Relaxed crystal structures

Ge2Sb2Te5 (P-3m1), relaxed in optB86b-vdW:
{"group": "P-3m1", "cell": {"a": 4.268, "c": 17.132}, "sites": [["Sb", "2c", 0, 0, 0.3165], ["Ge", "2d", "1/3", "2/3", 0.1003], ["Te", "1a", 0, 0, 0], ["Te", "2d", "1/3", "2/3", 0.4174], ["Te", "2d", "1/3", "2/3", 0.802]]}

Ge2Sb2Se5 (P-3m1), relaxed in optB86b-vdW:
{"group": "P-3m1", "cell": {"a": 4.021, "c": 16.069}, "sites": [["Sb", "2c", 0, 0, 0.3192], ["Ge", "2d", "1/3", "2/3", 0.101], ["Se", "1a", 0, 0, 0], ["Se", "2d", "1/3", "2/3", 0.4171], ["Se", "2d", "1/3", "2/3", 0.8002]]}

Ge2Sb2Se5 (P-3m1), relaxed in optB86b-vdW:
{"group": "P-3m1", "cell": {"a": 3.974, "c": 16.655}, "sites": [["Ge", "2c", 0, 0, 0.342], ["Sb", "2d", "1/3", "2/3", 0.1152], ["Se", "1a", 0, 0, 0], ["Se", "2d", "1/3", "2/3", 0.4198], ["Se", "2d", "1/3", "2/3", 0.7875]]}

Ge2Sb2Se5 (P-3m1), relaxed in optB86b-vdW:
{"group": "P-3m1", "cell": {"a": 3.933, "c": 17.223}, "sites": [["Se", "2c", 0, 0, 0.3675], ["Sb", "2d", "1/3", "2/3", 0.1122], ["Se", "1a", 0, 0, 0], ["Ge", "2d", "1/3", "2/3", 0.4434], ["Se", "2d", "1/3", "2/3", 0.7941]]}

Ge2As2Te2Se3 (P-3m1), relaxed in vdW-DF-cx:
{"group": "P-3m1", "cell": {"a": 3.947, "c": 16.099}, "sites": [["As", "2c", 0, 0, 0.3044], ["Ge", "2d", "1/3", "2/3", 0.101], ["Se", "1a", 0, 0, 0], ["Te", "2d", "1/3", "2/3", 0.4053], ["Se", "2d", "1/3", "2/3", 0.8012]]}

Ge2Sb2Te2Se3 (P-3m1), relaxed in vdW-DF-cx:
{"group": "P-3m1", "cell": {"a": 4.088, "c": 16.394}, "sites": [["Sb", "2c", 0, 0, 0.3015], ["Ge", "2d", "1/3", "2/3", 0.0951], ["Se", "1a", 0, 0, 0], ["Te", "2d", "1/3", "2/3", 0.4111], ["Se", "2d", "1/3", "2/3", 0.8113]]}

Ge2As2Se3S2 (P-3m1), relaxed in vdW-DF-cx:
{"group": "P-3m1", "cell": {"a": 3.782, "c": 15.476}, "sites": [["As", "2c", 0, 0, 0.3325], ["Ge", "2d", "1/3", "2/3", 0.1104], ["Se", "1a", 0, 0, 0], ["S", "2d", "1/3", "2/3", 0.4138], ["Se", "2d", "1/3", "2/3", 0.7823]]}

Ge2Sb2Se3S2 (P-3m1), relaxed in optB86b-vdW:
{"group": "P-3m1", "cell": {"a": 3.965, "c": 15.882}, "sites": [["Sb", "2c", 0, 0, 0.3283], ["Ge", "2d", "1/3", "2/3", 0.1041], ["Se", "1a", 0, 0, 0], ["S", "2d", "1/3", "2/3", 0.4161], ["Se", "2d", "1/3", "2/3", 0.7946]]}

Ge2Sb2Te3Se2 (P-3m1), relaxed in vdW-DF-cx:
{"group": "P-3m1", "cell": {"a": 4.152, "c": 16.472}, "sites": [["Sb", "2c", 0, 0, 0.3353], ["Ge", "2d", "1/3", "2/3", 0.1063], ["Te", "1a", 0, 0, 0], ["Se", "2d", "1/3", "2/3", 0.4251], ["Te", "2d", "1/3", "2/3", 0.7899]]}

Ge2As2Se3S2 (P-3m1), relaxed in optB86b-vdW:
{"group": "P-3m1", "cell": {"a": 3.807, "c": 15.572}, "sites": [["As", "2c", 0, 0, 0.3325], ["Ge", "2d", "1/3", "2/3", 0.1103], ["Se", "1a", 0, 0, 0], ["S", "2d", "1/3", "2/3", 0.4132], ["Se", "2d", "1/3", "2/3", 0.7826]]}

Ge2Sb2TeSe2S2 (P-3m1), relaxed in optB86b-vdW:
{"group": "P-3m1", "cell": {"a": 4.019, "c": 16.044}, "sites": [["Sb", "2c", 0, 0, 0.3333], ["Ge", "2d", "1/3", "2/3", 0.1147], ["Te", "1a", 0, 0, 0], ["S", "2d", "1/3", "2/3", 0.4181], ["Se", "2d", "1/3", "2/3", 0.7869]]}

Ge2Sb2Se3S2 (Cm), relaxed in optB86b-vdW:
{"group": "Cm", "cell": {"a": 6.919, "b": 3.96, "c": 15.772, "beta": 90.31}, "sites": [["S", "2a", 0, 0, 0], ["Ge", "2a", 0.3699, 0, 0.0958], ["S", "2a", 0.6687, 0, 0.1907], ["Sb", "2a", 0.0158, 0, 0.3042], ["Se", "2a", 0.3383, 0, 0.4055], ["Ge", "2a", 0.7014, 0, 0.9033], ["Se", "2a", 0.3382, 0, 0.801], ["Sb", "2a", 0.0183, 0, 0.6777], ["Se", "2a", 0.672, 0, 0.5765]]}
